Relaxed crystal structures

TmNiIn (P-62m), relaxed in r2SCAN:
{"group": "P-62m", "cell": {"a": 7.394, "c": 3.656}, "sites": [["Tm", "3f", 0.4101, 0, 0], ["Ni", "1a", 0, 0, 0], ["Ni", "2d", "1/3", "2/3", 0.5], ["In", "3g", 0.7427, 0, 0.5]]}

TmNi4In2 (I4/mmm), relaxed in r2SCAN:
{"group": "I4/mmm", "cell": {"a": 6.311, "c": 5.465}, "sites": [["Tm", "2a", 0, 0, 0], ["In", "4d", 0, 0.5, 0.25], ["Ni", "8h", 0.3115, 0.3115, 0]]}

TmNi3In2 (R3m), relaxed in r2SCAN:
{"group": "R3m", "cell": {"a": 5.199, "c": 12.315}, "sites": [["Tm", "3a", 0, 0, 0], ["In", "3a", 0, 0, 0.2458], ["In", "3a", 0, 0, 0.6195], ["Ni", "9b", 0.4985, 0.5015, 0.1185]]}

TmNi2In3 (Imm2), relaxed in r2SCAN:
{"group": "Imm2", "cell": {"a": 5.498, "b": 6.116, "c": 6.733}, "sites": [["Tm", "2a", 0, 0, 0], ["In", "2b", 0, 0.5, 0.1913], ["Ni", "4c", 0.2658, 0, 0.3467], ["In", "4d", 0, 0.2525, 0.5785]]}

TmNi4In (F-43m), relaxed in PBEsol:
{"group": "F-43m", "cell": {"a": 6.902}, "sites": [["Tm", "4a", 0, 0, 0], ["In", "4c", 0.25, 0.25, 0.25], ["Ni", "16e", 0.6243, 0.6243, 0.6243]]}
